Relaxed structures from a DFT study of cyclo[CH(SiI)CHCHCHCH] adsorbed on Si-terminated C54-TiSi2(111)

They can include metastable forms and reference structures, such as a clean host or a free molecule. Learned potentials proposed many of the starting structures, and made any amorphous part.

A slab (C5H5ISi49Ti24), relaxed in rev-vdW-DF2 with the first 30 atoms held:
84
Lattice="11.8869 0 0 -3.2621 11.4608 0 0 0 25" pbc="T T F"
Si 0.07 2.651 6
Si 6.014 2.651 6
Si 2.945 6.471 6
Si 8.889 6.471 6
Si -0.123 10.292 6
Si 5.82 10.292 6
Si 3.042 1.896 6.934
Si 8.986 1.896 6.934
Si -0.026 5.716 6.934
Si 5.917 5.716 6.934
Si 2.849 9.536 6.934
Si 8.792 9.536 6.934
Ti 5.072 0.384 7.256
Ti 11.016 0.384 7.256
Ti 2.004 4.204 7.256
Ti 7.947 4.204 7.256
Ti -1.065 8.024 7.256
Ti 4.879 8.024 7.256
Ti -0.968 3.448 8.19
Ti 4.975 3.448 8.19
Ti 1.907 7.269 8.19
Ti 7.85 7.269 8.19
Ti -1.162 11.089 8.19
Ti 4.782 11.089 8.19
Si 1.062 1.936 8.512
Si 7.005 1.936 8.512
Si 3.937 5.757 8.512
Si 9.88 5.757 8.512
Si 0.868 9.577 8.512
Si 6.812 9.577 8.512
Si 3.994 1.225 9.442
Si 0.906 5.044 9.434
Si 9.937 1.203 9.455
Si 6.862 5.017 9.479
Si -2.157 8.848 9.451
Si 3.811 8.843 9.463
Si 2.915 3.448 9.739
Si 8.876 3.454 9.734
Si -0.152 7.288 9.727
Si 5.801 7.273 9.747
Si 2.738 11.082 9.722
Si 8.669 11.094 9.715
Si 5.903 2.656 10.498
Si 2.816 6.493 10.537
Si 8.762 6.521 10.549
Si 5.709 10.342 10.537
Si -0.072 2.724 10.603
Si -0.229 10.352 10.569
Ti 1.985 1.19 11.066
Ti -1.081 5.025 11.098
Ti 1.798 8.814 11.107
Ti 7.742 8.826 11.149
Ti 7.966 1.191 11.159
Ti 4.834 4.942 11.199
Ti 1.812 4.29 11.838
Ti 10.904 0.435 11.889
Ti 4.927 0.455 11.873
Ti 7.862 4.236 11.913
Ti -1.221 8.076 11.905
Ti 4.74 8.081 11.911
Si 6.688 6.536 12.248
Si -2.268 10.405 12.218
Si 9.977 2.779 12.318
Si 0.734 6.568 12.26
Si 3.583 10.386 12.275
Si 3.523 2.554 12.758
Si 5.984 2.743 12.813
Si 3.075 6.415 12.898
Si 9.033 6.407 12.915
Si 0.06 10.072 12.937
Si 5.919 10.281 12.9
Si 0.496 2.31 13.043
Si 4.692 0.157 14.311
C 2.965 2.499 14.666
C 1.411 2.366 14.809
H 3.309 3.442 15.12
H 0.962 3.233 15.326
C 3.565 1.276 15.423
C 1.21 1.088 15.546
H 0.22 0.69 15.775
C 2.371 0.494 15.881
I 2.457 9.988 15.927
H 4.208 1.581 16.27
H -0.803 11.015 16.428

A slab (C5H5ISi49Ti24), relaxed in rev-vdW-DF2 with the first 30 atoms held:
84
Lattice="11.8869 0 0 -3.2621 11.4608 0 0 0 25" pbc="T T F"
Si 0.07 2.651 6
Si 6.014 2.651 6
Si 2.945 6.471 6
Si 8.889 6.471 6
Si -0.123 10.292 6
Si 5.82 10.292 6
Si 3.042 1.896 6.934
Si 8.986 1.896 6.934
Si -0.026 5.716 6.934
Si 5.917 5.716 6.934
Si 2.849 9.536 6.934
Si 8.792 9.536 6.934
Ti 5.072 0.384 7.256
Ti 11.016 0.384 7.256
Ti 2.004 4.204 7.256
Ti 7.947 4.204 7.256
Ti -1.065 8.024 7.256
Ti 4.879 8.024 7.256
Ti -0.968 3.448 8.19
Ti 4.975 3.448 8.19
Ti 1.907 7.269 8.19
Ti 7.85 7.269 8.19
Ti -1.162 11.089 8.19
Ti 4.782 11.089 8.19
Si 1.062 1.936 8.512
Si 7.005 1.936 8.512
Si 3.937 5.757 8.512
Si 9.88 5.757 8.512
Si 0.868 9.577 8.512
Si 6.812 9.577 8.512
Si 9.925 1.22 9.445
Si 0.919 5.023 9.447
Si 3.995 1.207 9.452
Si 6.87 5.021 9.463
Si -2.146 8.85 9.475
Si 3.816 8.841 9.453
Si 2.915 3.446 9.75
Si 8.866 3.462 9.719
Si -0.152 7.268 9.71
Si 5.803 7.264 9.738
Si 2.734 11.086 9.731
Si 8.645 11.102 9.74
Si 5.899 2.676 10.502
Si 2.829 6.495 10.539
Si -0.233 10.344 10.549
Si 5.711 10.357 10.501
Si -0.078 2.724 10.589
Si 8.759 6.53 10.551
Ti 1.955 1.169 11.069
Ti -1.091 5.022 11.081
Ti 1.809 8.812 11.098
Ti 7.95 1.188 11.151
Ti 4.875 4.986 11.157
Ti 7.756 8.843 11.168
Ti 10.869 0.449 11.947
Ti 4.91 0.461 11.868
Ti 1.842 4.242 11.901
Ti 7.856 4.25 11.895
Ti -1.188 8.073 11.894
Ti 4.738 8.072 11.896
Si 0.758 6.543 12.212
Si 6.71 6.557 12.248
Si 9.95 2.796 12.282
Si 3.568 10.379 12.272
Si 3.67 2.653 12.539
Si -2.301 10.357 12.569
Si 6.109 2.686 12.836
Si 5.89 10.228 12.83
Si 3.08 6.417 12.904
Si 9.043 6.447 12.92
Si 0.218 9.994 12.885
Si 0.453 2.428 13.057
Si 3.379 0.712 14.032
C -2.417 10.746 14.532
C 1.669 0.538 14.924
C 0.649 1.707 14.871
C 8.084 11.134 14.929
H -2.054 9.831 15.026
C 11.236 1.013 15.117
H 7.29 10.409 15.109
H 10.314 1.537 15.377
H 0.887 2.522 15.569
H 1.969 0.425 15.984
I 5.029 0.764 15.975

A slab (C5H5ISi49Ti24), relaxed in rev-vdW-DF2 with the first 30 atoms held:
84
Lattice="11.8869 0 0 -3.2621 11.4608 0 0 0 25" pbc="T T F"
Si 0.07 2.651 6
Si 6.014 2.651 6
Si 2.945 6.471 6
Si 8.889 6.471 6
Si -0.123 10.292 6
Si 5.82 10.292 6
Si 3.042 1.896 6.934
Si 8.986 1.896 6.934
Si -0.026 5.716 6.934
Si 5.917 5.716 6.934
Si 2.849 9.536 6.934
Si 8.792 9.536 6.934
Ti 5.072 0.384 7.256
Ti 11.016 0.384 7.256
Ti 2.004 4.204 7.256
Ti 7.947 4.204 7.256
Ti -1.065 8.024 7.256
Ti 4.879 8.024 7.256
Ti -0.968 3.448 8.19
Ti 4.975 3.448 8.19
Ti 1.907 7.269 8.19
Ti 7.85 7.269 8.19
Ti -1.162 11.089 8.19
Ti 4.782 11.089 8.19
Si 1.062 1.936 8.512
Si 7.005 1.936 8.512
Si 3.937 5.757 8.512
Si 9.88 5.757 8.512
Si 0.868 9.577 8.512
Si 6.812 9.577 8.512
Si 3.787 8.868 9.441
Si 3.992 1.21 9.453
Si 9.942 1.213 9.457
Si 0.921 5.025 9.452
Si 6.876 5.024 9.458
Si -2.14 8.855 9.459
Si 2.912 3.447 9.719
Si 8.87 3.454 9.735
Si -0.141 7.277 9.726
Si 5.781 7.269 9.744
Si 2.723 11.106 9.729
Si 8.673 11.095 9.732
Si -0.053 2.698 10.546
Si 5.893 2.693 10.547
Si 2.813 6.539 10.544
Si 8.8 6.526 10.517
Si -0.247 10.339 10.544
Si 5.699 10.338 10.54
Ti 1.992 1.181 11.123
Ti 7.936 1.189 11.126
Ti -1.069 5.009 11.142
Ti 4.859 4.997 11.098
Ti 1.798 8.834 11.132
Ti 7.751 8.813 11.136
Ti 10.875 0.444 11.892
Ti 4.916 0.453 11.895
Ti 1.865 4.269 11.88
Ti 7.816 4.252 11.902
Ti -1.186 8.092 11.887
Ti 4.719 8.095 11.961
Si 3.817 2.756 12.238
Si 3.61 10.419 12.243
Si 9.769 2.745 12.263
Si 6.668 6.502 12.319
Si 0.805 6.582 12.258
Si -2.332 10.382 12.269
Si 0.219 2.609 12.909
Si 6.149 2.619 12.91
Si 3.128 6.364 12.932
Si 9.017 6.458 12.874
Si 0.006 10.256 12.905
Si 5.947 10.252 12.91
Si 5.566 7.603 14.258
H 4.219 4.536 14.934
C 3.967 5.506 15.361
H 1.764 5.453 15.472
I 7.455 8.783 15.557
C 2.699 5.973 15.676
C 4.95 6.503 15.793
H 5.873 6.152 16.271
C 2.814 7.25 16.319
C 4.144 7.566 16.444
H 1.976 7.866 16.641
H 4.564 8.459 16.903

A slab (C5H5ISi49Ti24), relaxed in rev-vdW-DF2 with the first 30 atoms held:
84
Lattice="11.8869 0 0 -3.2621 11.4608 0 0 0 25" pbc="T T F"
Si 0.07 2.651 6
Si 6.014 2.651 6
Si 2.945 6.471 6
Si 8.889 6.471 6
Si -0.123 10.292 6
Si 5.82 10.292 6
Si 3.042 1.896 6.934
Si 8.986 1.896 6.934
Si -0.026 5.716 6.934
Si 5.917 5.716 6.934
Si 2.849 9.536 6.934
Si 8.792 9.536 6.934
Ti 5.072 0.384 7.256
Ti 11.016 0.384 7.256
Ti 2.004 4.204 7.256
Ti 7.947 4.204 7.256
Ti -1.065 8.024 7.256
Ti 4.879 8.024 7.256
Ti -0.968 3.448 8.19
Ti 4.975 3.448 8.19
Ti 1.907 7.269 8.19
Ti 7.85 7.269 8.19
Ti -1.162 11.089 8.19
Ti 4.782 11.089 8.19
Si 1.062 1.936 8.512
Si 7.005 1.936 8.512
Si 3.937 5.757 8.512
Si 9.88 5.757 8.512
Si 0.868 9.577 8.512
Si 6.812 9.577 8.512
Si 3.967 1.205 9.437
Si 6.886 5.007 9.442
Si -2.155 8.847 9.443
Si 9.941 1.191 9.463
Si 0.926 5.036 9.457
Si 3.813 8.855 9.492
Si 8.875 3.433 9.725
Si 2.912 3.465 9.714
Si -0.159 7.292 9.732
Si 5.802 7.252 9.724
Si 2.715 11.103 9.736
Si 8.682 11.101 9.72
Si 5.887 2.658 10.531
Si 8.769 6.537 10.534
Si 5.706 10.307 10.498
Si -0.052 2.695 10.559
Si 2.836 6.535 10.631
Si -0.287 10.36 10.576
Ti 1.993 1.2 11.111
Ti -1.08 4.999 11.141
Ti 4.904 4.995 11.113
Ti 7.762 8.822 11.13
Ti 1.774 8.89 11.122
Ti 7.946 1.151 11.174
Ti 4.906 0.428 11.898
Ti 10.931 0.426 11.895
Ti 1.891 4.238 11.917
Ti 7.838 4.219 11.88
Ti 4.762 8.044 11.908
Ti -1.233 8.029 11.959
Si 3.854 2.719 12.202
Si 9.792 2.705 12.246
Si 6.769 6.541 12.23
Si 0.903 6.596 12.178
Si -2.157 10.408 12.266
Si 3.601 10.373 12.711
Si 6.019 10.202 12.818
Si 0.23 2.61 12.932
Si 6.168 2.615 12.884
Si 9.067 6.229 12.898
Si 0.18 9.997 13.03
Si 3.469 5.959 13.064
Si 2.531 8.094 13.396
C 3.23 10.37 14.686
C 2.193 9.238 14.913
C 0.826 9.975 14.885
I -1.603 7.289 14.979
C 5.772 0.148 15.109
H 4.188 10.191 15.197
C 1.182 11.393 15.217
H 6.28 1.097 15.287
H 3.693 0.69 15.448
H 0.067 9.525 15.54
H 2.342 8.728 15.88

A slab (C5H5ISi49Ti24), relaxed in rev-vdW-DF2 with the first 30 atoms held:
84
Lattice="11.8869 0 0 -3.2621 11.4608 0 0 0 25" pbc="T T F"
Si 0.07 2.651 6
Si 6.014 2.651 6
Si 2.945 6.471 6
Si 8.889 6.471 6
Si -0.123 10.292 6
Si 5.82 10.292 6
Si 3.042 1.896 6.934
Si 8.986 1.896 6.934
Si -0.026 5.716 6.934
Si 5.917 5.716 6.934
Si 2.849 9.536 6.934
Si 8.792 9.536 6.934
Ti 5.072 0.384 7.256
Ti 11.016 0.384 7.256
Ti 2.004 4.204 7.256
Ti 7.947 4.204 7.256
Ti -1.065 8.024 7.256
Ti 4.879 8.024 7.256
Ti -0.968 3.448 8.19
Ti 4.975 3.448 8.19
Ti 1.907 7.269 8.19
Ti 7.85 7.269 8.19
Ti -1.162 11.089 8.19
Ti 4.782 11.089 8.19
Si 1.062 1.936 8.512
Si 7.005 1.936 8.512
Si 3.937 5.757 8.512
Si 9.88 5.757 8.512
Si 0.868 9.577 8.512
Si 6.812 9.577 8.512
Si 3.98 1.227 9.44
Si 9.941 1.215 9.458
Si 0.922 5.032 9.453
Si 6.874 5.035 9.457
Si -2.148 8.846 9.451
Si 3.805 8.846 9.459
Si 2.916 3.465 9.731
Si 8.867 3.455 9.734
Si -0.156 7.27 9.724
Si 5.8 7.275 9.734
Si 2.712 11.09 9.744
Si 8.676 11.099 9.729
Si -0.054 2.7 10.543
Si 5.898 2.702 10.537
Si 2.821 6.516 10.538
Si 8.768 6.521 10.544
Si 5.726 10.347 10.521
Si -0.252 10.358 10.539
Ti 1.99 1.19 11.133
Ti 7.946 1.176 11.136
Ti -1.075 5.004 11.126
Ti 4.866 5.009 11.129
Ti 1.791 8.818 11.111
Ti 7.748 8.829 11.139
Ti 10.887 0.457 11.887
Ti 1.844 4.278 11.895
Ti 7.808 4.269 11.892
Ti -1.212 8.09 11.886
Ti 4.746 8.082 11.897
Ti 4.918 0.454 11.963
Si 3.795 2.779 12.238
Si 0.745 6.583 12.245
Si 9.745 2.747 12.275
Si 6.692 6.568 12.262
Si 3.603 10.335 12.321
Si -2.287 10.402 12.266
Si 0.195 2.62 12.903
Si 6.126 2.632 12.902
Si 9.025 6.431 12.908
Si 3.077 6.451 12.896
Si 0.026 10.209 12.924
Si 5.95 10.28 12.88
Si 2.463 11.445 14.272
H -0.595 7.99 15.426
I 7.668 1.036 15.577
C 0.297 8.602 15.564
C 0.332 9.98 15.57
H -0.526 10.652 15.604
C 1.631 8.089 15.747
H 1.896 7.033 15.758
C 1.736 10.413 15.779
C 2.494 9.138 15.901
H 3.57 9.084 16.057
H 1.876 11.114 16.618
